Relaxed structures: Si0.96875Ge0.03125/Ge on Si0.5Ge0.5(001)

Each layer is strained to the substrate's lattice, and an alloy is one quasirandom cell.

A superlattice of the two layers (Ge49Si47), relaxed in r2SCAN:
96
Lattice="7.8362 0 0 0 7.8362 0 0 0 33.2704" pbc="T T T"
Si 3.92 0 0.681
Si 7.834 0 0.681
Si -0.001 3.918 0.684
Si 3.919 3.918 0.684
Si 1.959 0 2.004
Si 5.877 0 2.015
Si 1.959 3.918 2.013
Si 5.877 3.918 2.015
Si 1.959 1.954 3.344
Si 1.959 5.882 3.344
Si 5.877 1.959 3.353
Si 5.877 5.877 3.353
Si 0.004 1.955 4.685
Si 3.914 1.955 4.685
Si 0.004 5.881 4.685
Si 3.914 5.881 4.685
Si 0.001 0 6.03
Si 3.917 0 6.03
Si 0.025 3.918 6.009
Si 3.893 3.918 6.009
Si 1.959 0 7.368
Si 5.877 0 7.369
Si 1.959 3.918 7.367
Ge 5.877 3.918 7.368
Si 5.877 1.934 8.728
Si 1.959 1.958 8.706
Si 1.959 5.878 8.706
Si 5.877 5.902 8.728
Si 0.004 1.955 10.052
Si 3.914 1.955 10.052
Si 0.004 5.881 10.052
Si 3.914 5.881 10.052
Si 0.005 0 11.392
Si 3.913 0 11.392
Si 0 3.918 11.384
Si 3.918 3.918 11.384
Si 1.959 0 12.732
Si 5.877 0 12.723
Si 1.959 3.918 12.722
Si 5.877 3.918 12.721
Si 1.959 1.961 14.063
Si 5.877 1.959 14.059
Si 1.959 5.875 14.063
Si 5.877 5.877 14.059
Si -0.001 1.96 15.39
Si 3.919 1.96 15.39
Si -0.001 5.876 15.39
Si 3.919 5.876 15.39
Ge 0 0 16.769
Ge 3.918 0 16.769
Ge 0 3.918 16.771
Ge 3.918 3.918 16.771
Ge 1.959 0 18.211
Ge 5.877 0 18.211
Ge 1.959 3.918 18.211
Ge 5.877 3.918 18.211
Ge 1.959 1.959 19.646
Ge 5.877 1.959 19.647
Ge 1.959 5.877 19.646
Ge 5.877 5.877 19.647
Ge 0 1.959 21.082
Ge 3.918 1.959 21.082
Ge 0 5.877 21.082
Ge 3.918 5.877 21.082
Ge 0 0 22.518
Ge 3.918 0 22.518
Ge 0 3.918 22.518
Ge 3.918 3.918 22.518
Ge 1.959 0 23.954
Ge 5.877 0 23.954
Ge 1.959 3.918 23.954
Ge 5.877 3.918 23.954
Ge 1.959 1.959 25.39
Ge 5.877 1.959 25.39
Ge 1.959 5.877 25.39
Ge 5.877 5.877 25.39
Ge 0 1.959 26.826
Ge 3.918 1.959 26.826
Ge 0 5.877 26.826
Ge 3.918 5.877 26.826
Ge 0 0 28.262
Ge 3.918 0 28.262
Ge 0 3.918 28.262
Ge 3.918 3.918 28.262
Ge 1.959 0 29.698
Ge 5.877 0 29.697
Ge 1.959 3.918 29.698
Ge 5.877 3.918 29.697
Ge 1.959 1.959 31.133
Ge 5.877 1.959 31.132
Ge 1.959 5.877 31.133
Ge 5.877 5.877 31.132
Ge 3.919 1.96 32.573
Ge 7.835 1.96 32.573
Ge 3.919 5.876 32.573
Ge 7.835 5.876 32.573
